Relaxed structures: amorphous SiO2/HfO2 with an oxide layer of 50% Ce and 50% La

Each slab has the added oxide between SiO2 below and HfO2 above. Learned potentials melted, quenched and relaxed it. DFT then relaxed only its middle, for up to 12 steps.

A slab (Ce4Hf24La4O110Si24), relaxed in r2SCAN:
166
Lattice="10.5 0 0 0 10.5 0 0 0 30" pbc="T T F"
O 6.931 1.698 5.388
O 6.355 4.455 5.618
O 7.755 9.486 5.612
O 8.863 3.273 5.737
O 6.727 7.056 5.887
Si 7.271 3.165 6.032
O 9.401 7.14 5.975
Si 6.895 0.259 6.19
O 0.881 2.665 6.225
O 5.298 10.439 6.192
O 4.234 6.1 6.302
Si 8.002 7.991 6.274
Si 5.842 5.8 6.433
O 1.516 6.285 6.441
O 3.029 1.208 6.81
O 3.01 3.944 6.832
Si 10.006 3.238 6.874
Si 2.876 5.554 7.026
Si 10.464 6.344 6.981
Si 2.219 2.569 7.144
O 10.113 4.796 7.32
Si 4.367 0.51 7.396
O 7.133 3.147 7.645
O 7.339 0.576 7.748
O 8.03 8.326 7.859
O 6.109 5.636 8.02
O 9.803 2.257 8.193
O 5.075 1.674 8.298
O 10.271 7.116 8.405
O 4.183 9.731 8.358
Si 6.678 1.872 8.515
O 2.779 5.827 8.626
O 1.797 2.549 8.724
Si 8.895 7.682 9.064
O 0.863 0.219 9.303
Si 0.449 1.815 9.267
O 5.213 7.741 9.257
Si 6.149 6.432 9.406
O 7.738 6.681 9.737
Si 4.242 8.925 9.736
O 7.007 1.965 10.083
Si 3.518 5.415 10.078
O 2.646 8.849 10.144
O 5.139 5.505 10.264
O 9.352 8.653 10.254
O 3.069 3.934 10.459
Si 1.775 10.17 10.544
O 10.469 2.205 10.749
O 4.957 9.404 11.091
O 2.677 0.806 11.201
O 3.082 6.346 11.396
Si 6.535 2.284 11.616
O 0.622 7.106 11.556
Si 10.211 8.41 11.595
O 0.649 9.748 11.724
O 5.586 3.529 11.861
O 5.437 1.135 12.143
Ce 3.458 2.675 12.056
Si 1.787 6.381 12.403
O 6.641 7.267 12.425
Si 5.589 10.042 12.42
O 7.218 9.823 12.5
O 7.821 2.22 12.575
Ce 9.964 1.434 12.683
O 1.288 4.871 12.665
O 9.237 8.261 12.851
Si 7.635 8.335 13.042
O 1.427 2.422 13.374
La 4.795 6.931 13.716
O 2.277 7.047 13.791
O 4.989 9.489 13.808
O 9.754 3.557 13.864
Si 0.835 3.869 13.861
O 3.803 3.683 13.96
O 9.505 0.47 14.414
La 7.557 3.47 14.702
O 7.423 8.252 14.678
O 6.12 5.384 14.817
O 5.58 2.069 15.114
Si 4.225 2.91 15.306
O 1.303 4.484 15.292
O 9.754 7.017 15.66
O 3.077 1.857 15.811
Si 8.366 7.748 15.941
La 6.095 10.484 16.098
La 1.474 7.043 16.17
O 7.922 1.631 16.268
O 0.973 9.66 16.269
Hf 9.715 0.408 16.418
O 4.33 7.093 16.411
O 4.106 4.03 16.526
O 0.614 1.858 16.724
Hf 5.715 5.53 16.74
O 8.547 9.153 16.758
Hf 1.968 3.457 16.926
O 7.354 6.922 16.927
Hf 2.295 0.369 17.114
O 7.003 3.988 17.073
O 4.019 9.76 17.165
O 1.803 5.132 17.943
O 8.822 0.676 18.279
Hf 7.528 2.441 18.269
O 5.903 1.253 18.41
O 2.536 2.149 18.404
Hf 4.379 8.082 18.403
O 5.457 6.271 18.677
O 2.435 7.539 18.683
O 1.436 10.289 18.823
O 9.309 5.934 18.917
O 6.24 9.012 19.014
Ce 8.144 7.728 19.108
O 9.221 2.797 19.436
O 7.039 3.942 19.85
Hf 2.178 5.721 19.919
O 9.63 9.158 19.929
O 3.908 9.387 19.972
Hf 5.517 0.216 20.106
O 3.666 4.159 20.118
Hf 9.349 0.656 20.155
Hf 2.315 2.585 20.286
O 0.853 4.14 20.333
Hf 9.183 4.58 20.28
Hf 5.518 5.15 20.337
Ce 1.696 9.038 20.363
O 7.414 1.02 20.704
O 0.659 1.339 20.813
O 3.987 1.453 20.784
O 7.388 6.446 20.757
O 3.931 6.614 20.768
O 0.788 6.923 20.777
O 2.241 0.032 22.401
O 5.744 0.032 22.401
O 9.239 0.026 22.398
O 2.235 5.28 22.399
O 5.742 5.283 22.396
O 9.244 5.276 22.397
O 2.242 2.557 22.59
O 5.741 2.558 22.587
O 9.241 2.552 22.593
O 2.241 7.807 22.59
O 5.741 7.809 22.588
O 9.243 7.803 22.59
Hf 0.491 1.438 22.882
Hf 3.991 1.441 22.882
Hf 7.49 1.439 22.883
Hf 0.49 6.687 22.883
Hf 3.989 6.692 22.88
Hf 7.49 6.69 22.878
Hf 2.241 4.024 23.981
Hf 5.741 4.025 23.978
Hf 9.241 4.024 23.982
Hf 2.241 9.274 23.983
Hf 5.742 9.275 23.981
Hf 9.241 9.272 23.981
O 3.989 5.316 24.349
O 7.49 5.317 24.349
O 0.489 0.064 24.353
O 3.991 0.066 24.353
O 7.492 0.066 24.357
O 0.492 2.873 24.408
O 3.992 2.875 24.407
O 7.488 2.876 24.408
O 0.488 5.314 24.358
O 0.492 8.123 24.409
O 3.992 8.124 24.409
O 7.49 8.124 24.405

A slab (Ce4Hf24La4O110Si24), relaxed in r2SCAN:
166
Lattice="10.5 0 0 0 10.5 0 0 0 30" pbc="T T F"
O 0.493 5.216 5.343
O 2.573 7.153 5.531
O 10.473 7.84 5.786
O 10.097 2.412 5.947
Si 1.056 6.641 5.968
O 5.292 7.533 6.051
O 3.752 9.564 6.083
O 7.954 8.522 6.196
Si 0.107 3.94 6.335
O 7.368 5.939 6.411
Si 3.743 7.962 6.383
O 5.491 1.182 6.549
Si 6.806 7.455 6.666
Si 9.496 8.738 6.738
O 10.063 10.273 6.673
O 2.925 1.389 6.822
Si 4.159 0.345 6.975
O 1.523 3.655 7.039
O 8.011 1.134 7.083
Si 9.605 1.288 7.055
O 6.892 3.44 7.203
O 9.396 4.462 7.273
Si 7.82 4.749 7.436
Si 6.64 1.864 7.48
O 1.114 6.364 7.561
Si 2.595 2.684 7.713
O 3.295 7.754 7.947
O 3.906 3.559 8.032
O 6.683 7.696 8.278
O 9.544 8.254 8.299
O 10.08 1.79 8.549
O 5.128 5.672 8.5
O 4.412 10.347 8.511
Si 2.109 6.927 8.693
O 6.284 1.548 9.046
O 7.615 5.301 8.954
O 2.072 2.208 9.149
Si 4.027 4.717 9.153
Si 6.416 6.373 9.162
O 2.683 5.603 9.388
O 1.325 7.898 9.69
Si 10.2 7.937 9.712
Si 0.605 1.821 9.803
O 8.014 0.304 10.324
Ce 3.595 0.397 10.405
O 9.644 6.585 10.395
Si 6.796 1.36 10.617
O 4.242 4.115 10.634
O 1.134 0.611 10.725
O 0.018 3.048 10.659
O 6.131 6.636 10.737
O 9.95 9.17 10.695
O 5.479 0.648 11.324
Si 8.605 9.776 11.383
O 7.562 8.582 11.487
O 7.375 2.381 11.691
O 3.163 9.547 11.818
Si 9.616 6.321 12.002
O 2.17 3.389 12.107
Si 0.526 3.468 12.127
Si 3.455 4.445 12.052
Si 6.851 7.26 12.065
O 10.427 4.965 12.393
O 2.856 5.887 12.39
O 8.081 6.243 12.536
Ce 1.004 9.633 12.71
O 10.451 7.452 12.793
O 9.168 10.337 12.776
O 4.576 4.084 13.136
O 10.491 2.487 13.274
O 6.026 7.664 13.36
O 1.99 0.552 13.818
La 8.12 1.778 13.866
Ce 1.521 6.231 14.12
O 2.176 8.338 14.068
La 4.306 9.438 14.171
Si 4.797 3.441 14.595
O 6.204 2.703 14.673
O 1.39 4.261 14.746
Hf 1.457 2.253 14.816
O 3.534 2.435 14.915
O 7.024 10.32 14.945
La 7.454 7.674 15.536
O 10.227 1.315 15.706
O 4.626 4.487 15.849
O 9.858 7.43 15.832
O 4.927 7.811 15.751
O 4.767 0.255 16.188
O 2.132 6.57 16.274
Si 6.373 0.188 16.399
O 1.102 9.738 16.773
O 1.826 1.76 16.862
Si 0.532 0.737 17.015
Ce 4.334 6.353 17.04
Hf 0.808 7.831 17.025
O 6.77 6.179 17.246
O 6.849 1.509 17.26
La 4.011 2.34 17.332
O 6.884 9.351 17.259
O 10.335 0.702 18.463
O 3.514 4.59 18.536
O 2.819 7.278 18.713
O 0.202 7.025 18.753
O 0.607 4.076 18.879
O 5.275 0.401 19.004
O 6.024 3.823 19.009
O 5.359 7.42 19.039
Hf 6.875 5.836 19.231
Hf 6.556 9.167 19.245
Hf 6.848 1.915 19.272
Hf 1.813 5.589 19.272
O 7.906 7.726 19.638
O 7.824 0.086 19.896
O 3.364 2.242 19.9
O 8.61 2.462 19.916
O 8.598 5.361 20.076
Hf 9.768 0.551 20.342
Hf 9.955 3.84 20.412
Hf 4.405 3.982 20.416
Hf 9.675 7.29 20.448
Hf 3.938 7.606 20.504
O 2.964 9.348 20.513
Hf 4.056 0.482 20.591
O 3.112 5.646 20.823
O 10.416 9.159 20.828
O 5.71 5.623 20.924
O 0.414 2.094 21.024
O 5.674 2.147 20.991
O 0.482 5.71 20.982
O 5.489 9.159 20.994
O 4.425 0.418 22.614
O 9.675 0.415 22.61
O 4.425 3.922 22.616
O 9.676 3.917 22.606
O 4.424 7.418 22.617
O 9.674 7.416 22.607
O 1.704 0.415 22.814
O 6.954 0.414 22.8
O 1.706 3.914 22.81
O 6.955 3.915 22.801
O 1.705 7.417 22.812
O 6.951 7.413 22.808
Hf 0.592 2.164 23.095
Hf 5.84 2.164 23.091
Hf 0.592 5.665 23.092
Hf 5.837 5.662 23.099
Hf 0.591 9.164 23.095
Hf 5.84 9.165 23.094
Hf 3.179 0.415 24.202
Hf 8.425 0.412 24.192
Hf 3.177 3.914 24.203
Hf 8.428 3.912 24.191
Hf 3.177 7.415 24.203
Hf 8.428 7.411 24.193
O 2.032 2.165 24.627
O 4.475 2.168 24.568
O 7.281 2.162 24.615
O 9.723 2.167 24.566
O 2.031 5.665 24.623
O 4.474 5.665 24.578
O 7.282 5.66 24.621
O 9.723 5.662 24.563
O 2.033 9.165 24.626
O 4.476 9.167 24.572
O 7.283 9.166 24.616
O 9.724 9.161 24.566

A slab (Ce4Hf24La4O110Si24), relaxed in r2SCAN:
166
Lattice="10.5 0 0 0 10.5 0 0 0 29" pbc="T T F"
O 1.396 0.926 5.075
O 4.021 1.155 5.117
O 2.792 8.955 5.122
O 6.609 2.054 5.27
O 0.823 3.657 5.38
Si 2.76 0.124 5.535
O 9.337 1.757 5.522
O 4.731 3.863 5.645
O 4.261 6.503 5.572
Si 0.438 2.083 5.765
Si 5.057 2.26 5.803
O 1.676 6.366 5.969
Si 2.963 7.455 5.952
O 9.622 5.495 6.181
Si 7.914 2.068 6.275
Si 0.707 5.04 6.319
Si 5.08 5.308 6.37
O 6.716 5.609 6.383
O 8.079 3.522 6.979
Si 8.201 5.135 6.952
O 2.84 0.066 7.154
O 0.707 1.94 7.347
O 5.08 1.998 7.416
O 3.342 8.028 7.43
O 7.493 1.018 7.466
O 5.368 9.921 7.729
O 1.086 4.467 7.831
O 4.499 5.243 7.899
Si 3.788 9.513 7.923
Si 6.01 0.874 8.145
O 8.447 5.785 8.409
Si 0.792 3.009 8.55
O 6.255 6.99 8.991
O 9.79 2.942 9.242
O 8.585 8.384 9.19
Si 5.143 5.829 9.262
Si 7.84 6.944 9.374
O 0.627 9.154 9.369
O 3.325 9.522 9.493
O 9.256 0.397 9.689
O 6.001 0.998 9.729
O 1.795 2.831 9.843
Si 9.625 9.349 9.986
O 5.855 4.574 10.068
O 3.978 6.422 10.156
Si 1.97 9.153 10.296
Si 9.372 1.852 10.364
O 7.99 6.575 10.931
O 1.877 7.699 11.085
Si 6.489 1.329 11.216
O 7.975 2.021 11.17
Si 1.295 2.987 11.414
O 10.491 2.009 11.534
Si 5.763 4.134 11.614
O 9.585 9.162 11.623
O 1.746 10.081 11.608
O 0.885 4.566 11.651
O 5.574 2.517 11.832
O 6.5 0.093 12.231
Ce 3.521 6.561 12.184
O 4.498 4.687 12.441
O 2.299 2.6 12.612
O 7.009 4.551 12.577
O 5.464 7.478 12.73
Hf 0.901 8.653 12.779
O 10.326 6.798 12.939
Ce 7.602 6.774 12.973
Si 0.534 5.342 13.06
Ce 8.477 10.49 13.535
O 2.723 8.171 13.704
O 1.937 5.547 13.837
O 9.975 4.397 13.871
O 7.454 8.759 14.027
La 4.971 9.393 14.107
Si 2.622 2.357 14.202
O 10.374 9.565 14.218
O 9.593 1.721 14.329
O 2.73 0.773 14.527
La 6.1 3.471 14.565
O 3.912 3.124 14.734
O 6.652 1.074 14.855
Si 10.101 3.148 14.892
O 7.153 5.894 15.011
O 1.244 2.865 15.136
O 4.898 7.208 15.597
La 2.627 6.736 15.81
La 0.874 0.342 15.882
O 9.167 3.476 16.172
Si 6.092 6.257 16.186
O 8.39 10.314 16.34
Si 6.864 0.447 16.37
O 1.856 8.765 16.393
O 5.684 9.782 16.431
O 5.473 4.755 16.524
O 6.662 1.631 17.508
O 6.725 7.004 17.529
O 0.308 2.184 18.005
O 0.207 7.436 18.026
Ce 8.893 8.7 17.995
O 3.535 2.295 18.075
O 0.242 4.754 18.141
O 3.422 4.81 18.135
O 3.535 7.482 18.055
O 0.232 10.053 18.109
Hf 9.09 3.526 18.198
O 3.536 10.023 18.22
Hf 5.194 3.545 18.284
O 7.193 4.317 18.349
Hf 5.185 8.789 18.301
Hf 1.862 8.726 18.475
O 7.057 9.637 18.515
Hf 1.873 3.432 18.583
O 8.742 1.986 19.487
Hf 7.067 0.813 19.648
Hf 7.064 5.964 19.584
Hf 0.086 6.132 19.645
O 8.697 7.182 19.586
Hf 0.086 0.865 19.661
Hf 3.626 0.922 19.668
Hf 3.59 6.163 19.663
O 5.418 7.25 19.743
O 5.433 2.054 19.766
O 1.846 7.263 19.946
O 1.859 2.044 20.024
O 5.253 4.724 20.006
O 8.971 4.73 20.072
O 1.839 4.751 20.15
O 1.811 10.027 20.125
O 5.247 10.006 20.088
O 8.954 10.038 20.098
O 0.094 0.65 21.762
O 3.604 0.65 21.764
O 7.093 0.651 21.764
O 0.098 5.901 21.761
O 3.602 5.899 21.763
O 7.096 5.901 21.763
O 0.098 3.37 21.951
O 3.6 3.369 21.953
O 7.102 3.371 21.954
O 0.094 8.622 21.965
O 3.597 8.621 21.962
O 7.092 8.62 21.963
Hf 1.85 4.484 22.239
Hf 5.35 4.487 22.239
Hf 8.849 4.485 22.241
Hf 1.845 9.732 22.246
Hf 8.842 9.734 22.248
Hf 5.345 9.737 22.251
Hf 0.096 1.898 23.345
Hf 3.598 1.898 23.346
Hf 7.098 1.899 23.348
Hf 0.094 7.144 23.351
Hf 3.596 7.145 23.351
Hf 7.092 7.145 23.352
O 1.846 0.599 23.718
O 5.346 0.602 23.727
O 8.843 0.599 23.721
O 1.845 5.845 23.717
O 5.347 5.847 23.721
O 8.846 5.847 23.719
O 1.847 3.04 23.764
O 5.348 3.045 23.766
O 8.851 3.043 23.77
O 1.846 8.288 23.774
O 5.343 8.292 23.78
O 8.842 8.289 23.775

A slab (Ce4Hf24La4O110Si24), relaxed in r2SCAN:
166
Lattice="10.5 0 0 0 10.5 0 0 0 30" pbc="T T F"
O 1.267 0.123 5.5
O 0.49 7.967 5.604
O 6.557 0.323 5.694
O 2.345 2.781 5.672
O 9.202 10.196 5.741
O 3.813 0.568 5.812
O 9.549 5.747 5.992
Si 2.338 1.19 6.129
O 5.148 8.707 6.101
Si 0.176 9.542 6.072
O 1.743 5.409 6.157
O 7.135 4.186 6.318
O 4.388 4.452 6.385
Si 0.481 6.482 6.39
O 7.004 6.656 6.413
Si 5.132 10.328 6.357
Si 2.765 4.144 6.527
Si 7.849 10.387 6.625
Si 8.097 5.47 6.693
Si 6.256 7.944 7.032
Si 5.749 4.013 7.208
O 7.51 8.94 7.296
O 1.971 1.234 7.713
O 0.181 9.492 7.686
O 5.652 2.505 7.762
O 7.8 0.941 7.887
O 5.297 0.058 7.983
O 0.517 6.892 7.964
O 2.685 3.723 8.097
O 8.501 5.274 8.269
O 5.387 7.601 8.363
Si 6.307 1.23 8.534
O 5.978 4.854 8.599
Si 2.272 2.344 8.842
Si 0.326 8.301 8.754
Si 7.371 5.076 9.412
O 1.698 8.482 9.66
Si 5.555 7.125 9.928
O 9.665 8.486 9.86
O 6.23 1.58 10.087
O 1.425 2.352 10.1
O 7.806 3.738 10.232
O 7.03 6.428 10.21
O 9.569 0.638 10.521
O 4.438 6.038 10.472
O 5.49 8.489 10.75
Si 9.569 9.647 11.035
Si 6.729 2.748 11.134
Si 1.872 8.402 11.287
La 9.782 2.658 11.545
O 5.624 3.853 11.476
O 3.139 3.812 11.554
Si 4.367 4.857 11.612
O 3.242 9.038 11.838
O 0.73 9.599 11.833
O 1.53 6.997 11.914
Si 4.842 9.044 12.14
O 8.556 9.197 12.143
O 7.607 2.173 12.295
O 2.144 1.366 12.432
O 5.472 10.396 12.642
Si 2.397 2.957 12.764
O 0.937 3.666 12.834
O 4.285 5.609 13.047
Si 1.174 0.234 13.082
O 9.482 5.541 13.225
O 5.358 7.979 13.312
O 10.242 1.009 13.411
O 6.826 5.729 13.564
Ce 1.109 5.821 13.763
Si 5.391 6.456 13.921
La 7.34 9.831 13.884
O 3.121 3.19 14.164
Si 8.32 6.069 14.18
O 1.719 9.973 14.327
O 8.376 7.618 14.654
O 8.74 2.649 14.944
Si 9.844 1.528 15.011
O 1.013 7.337 15.005
O 5.131 6.425 15.476
O 9.22 0.118 15.631
O 0.762 1.887 15.711
O 8.363 5.393 15.696
O 1.646 5.002 15.969
La 6.777 3.597 16.071
Hf 2.675 3.135 16.167
O 6.865 8.805 16.227
O 3.023 8.351 16.31
O 3.265 1.131 16.417
O 6.447 1.232 16.378
Ce 1.674 10.239 16.534
O 4.535 3.248 16.847
Hf 8.183 7.237 16.779
Hf 1.672 6.89 16.941
O 10.098 6.813 17.211
Hf 7.812 10.466 17.204
Ce 4.92 7.92 17.284
Hf 4.822 1.264 17.791
O 8.295 3.472 17.848
Ce 10.162 4.409 17.826
O 6.665 6.314 17.751
O 1.669 3.25 17.956
O 3.456 6.423 17.986
O 1.201 8.553 18.25
O 3.74 9.889 18.33
O 8.922 0.967 18.396
O 8.305 8.716 18.427
O 6.138 10.231 18.451
O 1.312 0.593 18.558
O 1.193 5.797 18.916
O 6.238 2.345 19.011
O 8.802 5.734 19.177
O 3.812 2.112 19.358
Hf 8.292 2.325 19.647
O 5.513 7.775 19.602
Hf 2.355 9.583 19.612
O 10.197 3.068 19.722
Hf 1.621 2.333 19.761
Hf 6.828 5.984 19.792
La 10.143 7.399 19.81
O 4.942 5.003 19.858
Hf 3.022 5.87 19.858
Hf 6.859 9.274 20.037
Hf 5.155 3.119 20.448
O 2.566 4.045 20.637
O 7.259 4.047 20.621
O 2.428 7.685 20.57
O 7.606 0.612 20.68
O 7.824 7.593 20.699
O 2.33 0.676 20.762
O 0.995 2.401 22.271
O 6.242 2.407 22.276
O 0.987 5.905 22.275
O 6.239 5.901 22.261
O 0.988 9.396 22.277
O 6.242 9.397 22.27
O 3.519 2.399 22.47
O 8.768 2.404 22.465
O 3.513 5.901 22.463
O 8.766 5.904 22.474
O 3.516 9.399 22.464
O 8.767 9.405 22.477
Hf 2.404 0.65 22.756
Hf 7.655 0.654 22.76
Hf 2.403 4.15 22.754
Hf 7.652 4.154 22.755
Hf 2.398 7.651 22.758
Hf 7.654 7.653 22.755
Hf 4.989 5.9 23.846
Hf 4.987 2.401 23.859
Hf 10.239 2.403 23.854
Hf 10.237 5.902 23.862
Hf 4.988 9.398 23.852
Hf 10.239 9.402 23.864
O 6.281 0.65 24.228
O 1.032 0.652 24.227
O 1.032 4.154 24.227
O 6.282 4.157 24.227
O 6.28 7.647 24.223
O 1.031 7.653 24.236
O 3.841 0.649 24.283
O 9.092 0.659 24.288
O 3.841 4.152 24.28
O 9.09 4.151 24.284
O 3.84 7.65 24.279
O 9.089 7.653 24.289

A slab (Ce4Hf24La4O110Si24), relaxed in r2SCAN:
166
Lattice="10.5 0 0 0 10.5 0 0 0 30" pbc="T T F"
O 7.506 3.908 5.461
O 10.264 2.8 5.739
O 5.923 6.235 5.651
Si 8.931 3.667 6.248
Si 6.281 4.722 6.223
O 4.933 3.802 6.295
O 3.517 6.931 6.28
O 5.306 8.948 6.293
O 1.143 0.468 6.369
O 2.437 2.69 6.375
Si 5.055 7.336 6.517
O 4.754 1.205 6.587
O 9.44 5.187 6.558
Si 0.943 2.064 6.654
O 1.452 8.335 6.775
Si 3.985 2.627 6.924
O 1.377 5.684 7.1
Si 2.263 7.018 7.283
Si 4.836 10.209 7.252
Si 1.723 9.815 7.354
O 8.547 2.899 7.63
O 6.855 5.044 7.712
O 3.308 9.922 7.679
Si 10.419 5.594 7.779
O 5.298 7.05 8.104
O 0.447 2.175 8.224
O 3.798 2.827 8.528
O 10.167 6.987 8.555
O 5.816 10.239 8.557
Si 6.586 6.3 8.696
Si 9.658 3 8.809
O 7.691 7.498 8.761
O 1.031 9.946 8.776
O 2.628 7.058 8.864
O 10.247 4.505 8.961
Si 9.083 7.532 9.599
O 2.315 4.872 9.806
Si 3.237 3.581 9.854
Si 5.382 10.41 10.092
O 6.419 5.688 10.21
O 9.638 8.929 10.163
Si 0.763 9.238 10.244
O 9.162 2.418 10.258
Si 2.53 6.526 10.396
O 3.766 10.12 10.467
O 5.223 1.44 10.722
O 2.627 2.292 10.675
O 4.15 6.739 10.735
O 1.444 7.827 10.737
O 9.009 6.464 10.816
O 4.46 4.049 10.878
O 6.462 9.581 10.897
Si 3.651 1.11 11.153
Si 5.11 5.546 11.155
O 1.021 10.295 11.491
Si 9.071 2.557 11.883
O 2.307 5.904 12.014
O 8.916 4.144 12.194
Si 9.021 5.732 12.217
Si 6.673 9.341 12.48
O 7.826 1.822 12.619
O 10.385 2.11 12.72
O 8.249 9.381 12.726
O 3.389 1.171 12.759
O 5.299 5.343 12.784
O 5.792 8.066 12.863
O 10.437 6.072 13.025
Si 1.54 6.607 13.219
O 7.991 6.347 13.255
O 6.01 0.048 13.416
Ce 1.311 0.677 13.406
Ce 3.862 3.548 13.479
O 1.416 8.158 13.583
Si 6.816 1.419 13.828
O 5.697 2.568 14.012
La 9.587 8.29 14.021
Hf 6.155 6.636 14.189
O 1.899 2.574 14.505
O 1.936 5.654 14.505
Ce 0.049 4.36 15.024
O 7.252 8.177 15.074
O 7.449 0.98 15.296
O 3.899 3.974 15.451
O 4.72 7.386 15.471
O 10.429 10.354 15.45
O 9.08 3.389 15.771
O 2.923 0.419 15.931
O 6.935 5.656 15.867
O 9.711 6.586 15.853
La 5.374 9.501 15.961
Hf 2.783 2.402 16.503
La 3.109 6.102 16.593
Hf 8.787 0.296 16.73
Hf 8.043 7.14 16.655
O 1.993 8.094 16.72
O 1.358 3.966 16.791
Hf 1.439 9.874 16.938
O 7.772 9.207 17.261
La 7.33 3.88 17.429
O 4.341 2.675 17.745
O 1.497 1.723 17.966
O 8.494 1.674 18.104
O 10.158 9.847 18.061
O 4.968 9.211 18.288
O 7.862 6.17 18.357
O 5.339 5.148 18.511
O 2.129 5.404 18.683
O 2.397 9.943 18.746
O 9.433 4.247 18.804
Hf 0.888 3.686 18.883
Si 3.796 9.358 19.37
Hf 4.668 3.51 19.54
O 6.621 2.81 19.7
O 0.149 7.46 19.825
Hf 9.406 9.183 19.832
O 2.74 2.843 19.944
O 3.572 7.826 19.933
Hf 9.124 5.957 20.038
Ce 5.904 6.681 19.994
Hf 1.858 1.025 20.083
Hf 8.475 1.941 20.105
O 0.069 2.189 20.097
Hf 1.984 6.548 20.234
O 7.956 7.766 20.201
O 8.002 0.06 20.374
O 3.802 10.431 20.603
O 0.502 5.046 20.654
O 3.988 5.195 20.674
O 7.361 5.193 20.709
O 0.427 10.145 20.721
O 2.15 1.147 22.307
O 9.151 1.146 22.308
O 5.651 1.151 22.307
O 2.149 6.394 22.291
O 5.647 6.398 22.29
O 9.153 6.395 22.294
O 2.15 3.865 22.491
O 5.652 3.87 22.494
O 9.154 3.865 22.489
O 2.149 9.12 22.498
O 5.651 9.123 22.501
O 9.149 9.119 22.498
Hf 0.402 4.982 22.773
Hf 3.9 4.981 22.772
Hf 7.404 4.981 22.77
Hf 0.4 10.234 22.79
Hf 3.9 10.234 22.789
Hf 7.401 10.235 22.791
Hf 2.151 2.397 23.889
Hf 5.652 2.399 23.889
Hf 9.153 2.399 23.888
Hf 2.149 7.641 23.88
Hf 5.649 7.641 23.88
Hf 9.15 7.643 23.881
O 0.403 6.345 24.249
O 3.899 6.344 24.248
O 7.398 6.347 24.244
O 0.404 1.1 24.265
O 3.901 1.099 24.264
O 7.402 1.102 24.266
O 0.401 3.544 24.307
O 3.9 3.542 24.305
O 7.404 3.544 24.303
O 0.398 8.787 24.311
O 3.898 8.785 24.309
O 7.401 8.787 24.313
